Relaxed structures: amorphous La44Ti26Ca24W6

A learned potential made each cell by melting and quenching, and DFT then relaxed it at 0 K.

A cell of the glass, with its volume free (24 Ca, 44 La, 26 Ti and 6 W atoms), relaxed in r2SCAN:
100
Lattice="14.7966 0 0 0 14.7966 0 0 0 14.7966" pbc="T T T"
Ti 9.798 8.273 0.039
La 0.318 1.684 0.137
Ti 12.35 7.401 0.108
Ca 9.324 13.287 0.062
Ti 11.869 10.272 0.219
La 2.284 4.701 0.279
Ti 14.002 5.134 0.32
Ti 7.508 4.149 0.602
Ca 12.699 13.835 0.642
La 3.913 10.9 0.822
Ti 9.909 5.736 0.894
Ti 5.317 7.941 0.862
La 11.323 2.857 1.059
La 5.32 14.252 1.15
Ti 2.854 2.001 1.772
Ti 5.291 3.062 1.786
Ti 7.927 7.558 2.015
La 14.759 7.923 2.003
La 9.42 10.636 2.298
Ca 8.242 1.342 2.433
Ti 6.086 5.625 2.449
La 1.828 13.593 2.421
W 7.019 12.093 2.467
Ti 0.728 3.81 2.642
Ti 5.949 9.659 3.015
La 12.68 5.259 3.051
La 3.207 6.721 3.082
La 13.438 1.241 3.414
La 10.958 7.962 3.403
Ca 13.533 11.434 3.351
W 4.877 12.072 3.599
La 9.099 4.861 3.742
La 2.594 10.041 3.734
Ti 4.413 1.131 3.762
Ti 3.367 3.606 3.845
La 10.453 13.464 3.971
Ti 1.718 1.446 4.148
La 6.257 3.449 4.886
W 0.317 14.027 4.941
La 6.858 13.923 4.95
La 6.828 7.263 5.075
Ca 7.951 10.586 5.471
Ca 10.628 2.051 5.628
La 0.236 3.662 5.577
Ca 0.13 7.68 5.715
La 3.415 13.562 5.783
Ti 12.831 13.778 5.822
Ca 11.508 10.337 6.26
La 4.421 10.199 6.359
La 0.528 11.511 6.578
Ca 11.788 5.734 6.736
Ca 3.652 5.932 6.693
La 3.613 2.042 6.825
La 9.846 13.497 7.424
La 0.307 0.433 7.549
Ca 7.474 1.393 7.635
La 8.103 5.083 7.553
La 6.856 12.333 8.629
Ca 12.159 1.843 8.938
Ca 0.372 5.012 8.858
Ca 2.302 8.456 9.042
Ca 12.848 12.527 8.982
La 9.571 7.813 9.138
La 6.168 8.304 9.14
Ca 13.171 8.665 9.184
Ca 2.942 12.936 9.348
La 5.531 4.485 9.641
Ca 2.166 2.112 10.305
La 8.811 3.389 10.416
La 11.446 5.243 10.401
La 9.483 10.914 10.386
Ca 5.543 0.709 10.496
La 9.751 14.395 10.824
W 7.612 6.266 11.096
Ca 0.546 10.681 11.323
La 3.192 5.714 11.624
La 14.254 14.56 11.616
Ca 4.383 10.285 11.689
Ti 7.946 8.627 12.043
La 14.295 6.759 12.208
La 14.356 3.368 12.347
Ca 6.771 12.72 12.424
Ti 9.854 6.774 12.477
Ti 11.718 8.834 12.463
La 12.163 11.963 12.461
Ti 5.548 7.334 12.618
Ti 6.496 4.559 12.733
La 11.442 1.701 12.777
Ca 2.877 13.744 13.045
W 9.781 10.318 13.298
Ti 9.244 4.274 13.441
Ca 7.611 1.486 13.504
La 4.018 2.419 13.535
Ti 11.763 5.101 13.562
La 2.295 8.132 13.932
W 13.888 9.225 13.874
Ti 7.552 6.644 14.199
Ti 5.091 5.488 14.731
La 7.039 10.13 14.65
La 0.507 11.335 14.729

A cell of the glass, with its volume free (24 Ca, 44 La, 26 Ti and 6 W atoms), relaxed in r2SCAN:
100
Lattice="14.7782 0 0 0 14.7782 0 0 0 14.7782" pbc="T T T"
W 4.091 6.914 0.216
La 5.282 3.994 0.745
Ti 2.219 3.792 0.88
Ca 7.727 11.938 1.035
La 11.517 11.976 1.016
Ti 2.538 8.658 1.218
Ca 9.327 0.519 1.426
La 12.793 5.582 1.417
La 0.689 0.803 1.519
Ca 8.881 4.64 1.566
Ca 0.39 11.559 1.665
La 12.406 2.349 1.776
W 3.351 1.823 1.932
Ca 9.652 8.638 1.976
Ti 2.506 6.19 2.293
La 5.447 7.489 2.611
La 14.702 8.05 2.756
La 5.949 1.476 3.01
Ca 3.618 13.4 2.985
La 0.452 4.085 3.332
Ti 3.6 3.954 3.503
La 6.1 10.622 4.004
Ca 12.787 14.115 4.024
La 2.496 9.665 4.187
Ca 12.426 9.946 4.264
Ca 9.597 2.606 4.574
La 11.14 6.149 4.623
La 6.796 5.311 4.747
Ca 9.418 12.154 4.651
La 1.893 1.14 4.965
Ti 3.266 6.639 5.2
La 13.317 2.693 5.445
La 0.847 12.039 5.54
La 8.604 8.479 5.814
La 4.93 2.458 6.033
Ti 2.174 4.125 5.993
La 14.66 6.389 6.033
W 5.454 7.866 6.146
Ca 6.798 14.102 6.081
Ti 4.223 10.296 6.556
W 6.746 11 6.602
W 9.362 5.488 6.782
La 3.345 13.398 6.951
La 0.53 9.32 7.187
Ca 10.502 0.201 7.256
Ti 4.644 5.391 7.259
Ca 12.194 11.506 7.472
La 7.77 3.164 7.56
La 11.554 4.089 7.566
Ti 7.269 6.436 7.762
Ti 3.343 7.963 7.842
La 14.166 0.333 7.933
Ti 0.14 3.879 8.06
W 2.195 5.524 8.143
Ca 11.238 7.65 8.326
Ti 6.223 9.17 8.259
La 2.663 2.241 8.705
Ti 5.451 11.818 8.698
Ti 2.91 10.763 8.849
La 8.619 11.79 8.917
Ti 0.132 6.407 9.424
Ti 5.31 6.892 9.542
La 0.557 12.227 9.618
Ca 6.724 0.282 9.728
La 12.712 3.021 10.216
La 5.19 3.82 10.181
Ti 1.939 8.628 10.191
Ca 9.127 4.97 10.254
Ti 4.548 9.321 10.437
Ti 2.961 6.109 10.62
La 7.897 8.521 10.552
La 11.718 13.21 10.59
La 3.594 13.811 10.604
La 10.244 1.232 10.683
Ca 13.459 9.305 10.75
Ti 0.987 4.238 10.832
Ca 0.199 0.682 11.441
La 12.811 5.87 11.76
Ti 2.633 10.784 11.765
Ca 6.17 11.737 11.964
Ti 0.832 6.939 12.074
La 10.27 10.39 12.619
La 5.873 6.03 12.742
Ti 3.252 8.133 12.833
La 3.326 2.341 12.914
Ca 7.603 2.511 12.946
La 14.105 12.015 12.889
La 9.153 13.727 12.904
Ti 2.798 5.318 13.306
Ca 9.78 6.674 13.469
La 14.751 3.645 13.618
La 11.217 3.116 13.691
Ti 1.105 9.509 13.724
Ca 2.181 13.585 13.845
La 12.565 14.621 14.065
Ca 6.852 8.852 14.225
La 12.93 8.666 14.522
Ca 5.501 14.634 14.497
La 4.004 10.727 14.749
Ti 1.028 6.858 14.758

A cell of the glass, with its volume free (24 Ca, 44 La, 26 Ti and 6 W atoms), relaxed in r2SCAN:
100
Lattice="14.726 0 0 0 14.726 0 0 0 14.726" pbc="T T T"
Ti 6.207 14.048 0.105
Ca 2.072 10.886 0.208
La 0.872 14.367 0.409
Ti 8.342 1.254 0.558
La 9.085 12.835 0.723
La 5.547 10.896 0.893
Ti 1.84 4.78 1.099
La 11.118 10.04 1.099
Ti 3.774 13.64 1.322
Ca 11.979 -0.001 1.437
Ca 7.233 4.15 1.393
Ti 3.006 2.408 1.552
Ca 10.741 3.445 1.586
Ca 7.03 7.73 1.635
Ti 5.539 1.301 1.66
La 13.774 6.185 1.686
La 14.521 2.554 1.849
Ca 1.727 8.302 2.642
Ca 4.414 5.471 2.888
La 14.399 11.935 2.863
Ca 10.306 6.889 3.497
La 8.191 10.667 3.488
Ca 8.996 0.613 3.739
W 2.45 12.158 3.689
La 5.914 13.469 3.67
La 2.157 0.171 3.826
La 4.55 10.08 3.953
La 13.04 9.27 4.106
La 11.073 12.246 4.189
Ca 1.551 4.134 4.464
Ca 5.059 2.381 4.714
Ca 12.398 3.947 4.751
Ca 8.508 3.858 4.924
Ca 13.401 0.416 5.063
Ti 1.584 10.268 5.217
La 14.411 6.842 5.492
Ca 7.117 7.128 5.676
Ca 3.378 7.412 5.963
Ti 0.704 12.56 5.965
La 3.697 12.988 6.469
La 10.301 9.276 6.586
La 6.596 10.626 6.739
La 8.771 12.898 6.735
La 12.532 11.832 6.924
La 1.938 1.774 7.005
La 7.086 0.892 7.314
Ca 10.836 1.512 7.382
La 11.632 6.2 7.667
La 4.584 4.399 7.85
La 14.354 9.084 7.943
La 14.146 3.399 8.109
Ti 14.705 14.356 8.177
Ca 3.071 9.997 8.294
Ca 8.315 4.595 8.434
La 1.413 5.828 8.511
W 0.378 11.915 8.603
La 4.5 0.868 8.968
Ca 5.694 7.578 9.499
Ti 2.308 13.382 9.503
W 2.875 3.369 9.75
La 11.843 13.487 9.667
Ca 8.816 10.689 9.846
Ca 5.557 12.283 9.868
La 8.484 0.144 10.245
Ti 1.366 1.24 10.204
Ti 13.4 1.384 10.26
La 11.272 3.726 10.305
La 12.443 10.178 10.634
La 9.591 7.235 10.707
La 6.212 3.132 10.876
Ti 0.002 13.691 10.869
La 13.204 6.418 11.039
Ti 0.685 3.795 11.161
La 1.788 7.755 11.337
La 1.54 11.068 11.3
Ti 3.266 4.905 11.861
Ti 3.523 2.169 11.967
Ti 5.369 14.679 12.121
Ti 2.389 14.178 12.309
La 4.748 9.741 12.354
Ti 10.146 11.948 12.484
Ti 0.034 1.092 12.594
La 11.293 0.496 12.716
Ti 7.288 12.547 12.676
La 9.1 3.309 12.807
W 11.027 9.443 12.82
Ca 6.527 6.12 12.939
W 8.11 0.155 13.098
Ti 0.886 5.58 13.294
La 8.146 9.728 13.344
Ti 4.432 12.562 13.354
La 13.103 3.705 13.465
Ca 13.194 12.166 13.555
Ti 6.19 2.02 13.803
Ti 1.712 2.967 13.789
La 13.951 8.489 13.9
La 10.563 6.889 14.12
W 3.844 0.807 14.223
La 3.469 7.114 14.346
Ti 4.165 3.994 14.392

A cell of the glass, with its volume free (24 Ca, 44 La, 26 Ti and 6 W atoms), relaxed in r2SCAN:
100
Lattice="14.7474 0 0 0 14.7474 0 0 0 14.7474" pbc="T T T"
La 5.422 0.281 0.035
La 2.004 12.685 0.021
W 12.802 8.663 0.087
La 6.821 3.61 0.339
Ca 13.128 0.676 0.386
Ti 9.588 5.489 0.355
La 13.474 11.52 0.378
Ca 9.693 13.117 0.623
Ti 12.251 6.248 0.837
La 1.008 7.983 1.033
W 10.062 7.86 1.08
Ti 7.966 9.46 1.441
La 6.763 6.854 1.691
La 4.208 9.579 1.968
La 1.467 1.124 2.058
La 11.639 3.462 2.31
La 6.786 12.218 2.454
Ca 3.754 5.011 2.63
La 10.78 10.504 2.562
La 5.234 1.486 3.153
Ca 8.617 0.646 3.33
Ca 12.309 13.917 3.276
La 0.171 4.604 3.465
La 13.189 8.058 3.456
Ca 0.656 11.109 3.506
La 3.578 13.286 3.529
Ca 8.113 4.119 3.665
La 9.829 7.208 3.792
W 14.034 2.017 4.047
Ca 2.032 7.64 4.934
W 6.077 13.232 5.045
La 2.512 2.273 5.208
Ca 5.766 7.239 5.187
Ca 8.068 10.282 5.183
La 0.199 14.418 5.544
La 11.784 1.496 5.726
Ca 11.863 4.979 5.67
La 5.27 3.78 5.835
Ca 4.422 10.639 5.899
Ca 12.373 11.266 5.87
Ti 6.255 0.627 6.033
Ca 9.249 13.512 6.081
Ti 14.418 2.961 6.37
Ca 8.632 2.766 6.928
La 3.488 13.983 7.024
La 8.583 6.334 7.152
La 11.09 8.385 7.31
La 2.194 4.576 7.405
La 0.986 10.822 7.386
La 14.212 6.812 7.689
La 6.371 13.005 8.199
La 3.76 7.622 8.479
Ca 7.052 9.069 8.474
La 5.437 1.802 8.586
Ca 12.823 13.826 8.596
La 12.171 2.909 8.789
W 11.266 5.797 8.83
La 5.971 5.194 9.049
Ca 1.124 1.285 9.093
Ca 9.867 11.293 9.085
Ca 9.363 0.581 9.497
La 13.551 10.457 9.6
Ti 9.076 4.551 9.784
Ti 9.671 7.283 10.233
Ca 3.37 10.959 10.279
La 1.115 8.102 10.485
Ti 12.478 7.457 10.575
La 14.623 4.557 10.815
La 3.385 4.691 11.121
Ti 7.075 6.999 11.119
W 11.555 5.139 11.244
Ca 4.039 14.555 11.317
La 6.645 10.221 11.531
La 0.387 12.588 11.635
La 6.814 2.889 11.732
Ti 10.094 3.044 11.734
La 12.399 1.47 11.824
Ti 9.64 9.567 11.801
Ti 4.4 7.759 11.88
Ca 7.714 13.678 12.148
La 11.291 12.51 12.289
Ti 8.777 5.318 12.444
Ti 12.383 9.441 12.383
La 1.153 1.238 12.939
Ti 1.819 6.862 12.908
Ti 13.59 6.83 13.087
Ti 10.901 7.188 13.078
Ti 6.044 5.913 13.226
Ti 0.201 9.462 13.222
Ti 2.959 9.344 13.547
Ti 11.841 4.371 13.648
Ti 8.285 7.88 13.688
La 4.933 11.899 13.816
Ti 7.922 10.807 13.895
La 3.444 3.426 14.121
Ti 5.762 8.751 14.166
Ti 10.403 9.834 14.233
Ca 9.559 1.733 14.494
Ti 3.868 6.959 14.522
La 0.255 4.416 14.645

A cell of the glass, with its volume free (24 Ca, 44 La, 26 Ti and 6 W atoms), relaxed in r2SCAN:
100
Lattice="14.7801 0 0 0 14.7801 0 0 0 14.7801" pbc="T T T"
Ti 8.946 3.34 0.176
La 3.328 5.082 0.579
Ti 8.967 6.152 0.708
Ca 1.591 0.011 0.942
W 0.134 5.629 0.888
Ti 6.849 1.828 0.998
La 2.331 8.809 1.046
La 11.151 11.655 0.968
Ti 4.904 14.22 1.118
La 11.899 2.44 1.21
La 6.087 8.009 1.636
Ti 9.158 8.985 1.674
Ti 13.986 7.987 1.833
La 14.657 11.322 1.93
Ti 7.393 13.929 1.895
Ti 11.102 7.379 2.22
Ti 12.915 5.258 2.385
Ti 7.467 4.115 2.511
W 9.281 2.235 2.603
Ti 8.661 11.552 2.724
Ti 5.817 11.937 2.719
La 4.413 2.503 2.843
W 10.165 4.829 2.803
Ca 0.605 3.01 2.934
Ti 9.809 14.236 2.888
La 2.906 12.421 3.065
Ti 12.332 9.738 3.218
Ca 13.211 14.609 3.151
Ti 8.517 6.805 3.373
La 1.264 6.334 3.544
Ti 5.339 14.428 3.788
Ti 7.411 1.358 3.941
Ti 0.136 9.26 4.075
Ti 12.913 7.389 4.237
Ti 10.091 8.999 4.304
Ca 3.45 9.406 4.535
Ti 7.71 13.215 4.496
Ca 5.07 5.935 4.586
La 12.222 3.615 4.723
Ca 7.08 9.665 4.811
La 10.856 12.08 4.857
La 2.094 0.145 5.197
Ca 10.399 0.844 5.499
Ca 14.484 12.288 5.549
La 8.249 4.086 5.59
La 10.549 6.478 5.954
La 4.902 12.836 6.148
La 5.047 2.213 6.234
Ca 1.9 4.099 6.595
La 12.759 9.406 6.649
La 14.162 1.367 6.874
La 13.625 5.886 6.952
La 1.165 8.057 6.993
La 7.585 0.395 7.225
Ca 8.369 11.678 7.741
La 2.057 11.77 7.839
Ca 7.892 7.618 7.902
Ca 4.817 9.274 8.086
Ca 11.846 13.512 8.138
La 4.915 5.207 8.297
W 0.472 13.932 8.266
Ca 11.123 2.961 8.359
La 2.471 0.931 8.703
La 7.866 4.287 9.513
Ca 10.645 9.553 9.554
Ca 5.361 12.978 9.828
La 2.745 6.817 9.943
Ca 14.546 4.404 10.14
La 9.043 0.227 10.178
La 5.72 1.764 10.236
La 14.171 12.047 10.22
Ca 11.101 6.077 10.297
Ca 14.107 8.407 10.294
W 5.73 7.207 10.46
Ca 13.704 0.872 10.555
W 8.07 6.93 11.065
Ca 2.864 10.275 11.051
La 3.202 3.686 11.287
La 6.939 9.861 11.252
Ca 2.13 14.086 11.815
Ti 5.882 5.137 11.959
Ca 10.613 12.271 11.97
La 10.495 2.251 12.252
Ti 8.542 4.997 12.788
Ti 7.181 2.7 12.888
La 4.161 7.789 13.062
La 9.722 8.577 13.091
La 6.732 14.358 13.054
La 0.763 6.821 13.25
Ti 7.044 7.255 13.407
La 0.255 10.895 13.387
La 4.226 1.819 13.73
Ca 13.325 14.165 13.898
La 0.36 3.194 13.951
La 12.06 5.477 14.011
La 12.629 9.104 14.142
La 3.913 11.904 14.396
La 9.606 -0.001 14.556
Ti 6.611 4.699 14.713
La 7.321 11.173 14.685

A cell of the glass, with its volume free (24 Ca, 44 La, 26 Ti and 6 W atoms), relaxed in r2SCAN:
100
Lattice="14.7189 0 0 0 14.7189 0 0 0 14.7189" pbc="T T T"
Ti 12.694 4.123 0.332
Ti 8.524 11.377 0.419
W 12.489 14.208 0.415
La 2.605 0.155 0.518
La 13.816 10.183 0.472
Ti 5.88 7.236 0.553
Ti 10.672 9.278 0.609
Ti 11.26 1.747 0.657
Ti 5.954 12.701 0.828
Ca 2.924 10.808 0.934
Ti 10.069 13.902 1.137
Ca 5.817 1.261 1.252
Ti 10.154 4.725 1.359
Ti 13.837 1.777 1.536
Ti 8.731 7.462 1.626
La 6.24 9.762 2.011
La 3.979 4.228 2.403
La 8.893 2.095 2.602
Ti 14.316 4.566 2.629
La 0.689 7.555 2.603
W 12.046 3.355 2.711
La 7.238 5.025 2.722
Ca 11.814 7.084 2.694
La 12.173 12.038 2.683
La 0.498 13.353 2.726
La 9.558 10.286 3.281
La 2.012 1.544 3.441
La 7.965 13.325 3.511
La 4.455 13.434 3.645
Ca 4.047 7.582 3.705
La 11.794 0.428 3.758
W 1.743 5.236 4.309
Ca 2.124 10.518 4.699
Ca 5.877 1.977 4.98
La 10.68 4.635 4.955
Ti 13.959 5.925 5.062
Ca 13.422 9.566 5.096
Ca 8.113 7.526 5.231
W 2.924 3.296 5.294
La 14.337 2.686 5.395
W 1.219 7.381 5.592
Ca 6.338 10.58 5.817
Ca 5.242 5.236 6.044
La 10.308 11.858 6.243
Ca 14.292 13.257 6.323
Ca 9.462 1.406 6.419
Ca 2.726 0.716 6.908
La 11.487 7.304 6.891
La 3.452 8.253 7.384
Ca 6.719 13.973 7.409
La 1.99 4.87 7.454
Ca 3.416 12.107 7.649
La 8.72 4.85 8.212
Ca 12.381 3.924 8.44
La 0.634 10.233 8.439
La 14.575 7.29 8.545
La 8.968 9.373 8.623
Ca 12.143 0.247 8.787
Ca 5.321 2.893 8.859
La 12.299 10.586 8.864
La 6.503 7.091 9.228
Ca 0.839 2.19 9.612
La 9.284 12.648 9.557
La 6.017 11.02 9.818
La 8.712 2.044 9.951
Ca 0.824 13.449 10.066
La 11.022 6.909 10.179
La 4.633 14.349 10.337
La 3.433 8.9 10.708
Ca 3.484 5.319 10.805
Ti 7.198 4.503 11.356
Ti 7.462 13.861 11.424
Ca 14.665 5.178 11.469
La 12.556 12.38 11.471
Ti 7.739 9.266 11.583
W 8.545 6.674 11.787
La 0.22 9.472 11.915
Ti 6.505 1.673 11.985
La 10.912 4.324 12.258
La 11.091 9.344 12.305
La 3.249 11.896 12.335
La 10.563 0.047 12.425
La 3.22 1.749 12.37
Ti 6.147 7.083 12.511
Ti 9.159 11.787 12.504
La 13.491 1.647 12.874
Ti 6.562 11.724 13.102
Ti 5.375 14.298 13.374
Ti 5.391 9.406 13.533
La 5.054 4.164 13.803
La 0.178 13.334 13.835
La 8.593 2.616 13.909
La 13.335 7.048 14.03
Ti 10.241 6.809 14.129
Ca 2.744 7.438 14.108
Ti 7.975 8.628 14.077
Ti 7.93 13.857 14.064
Ti 7.867 5.765 14.27
Ti 11.224 11.978 14.331
Ca 1.271 3.969 14.688
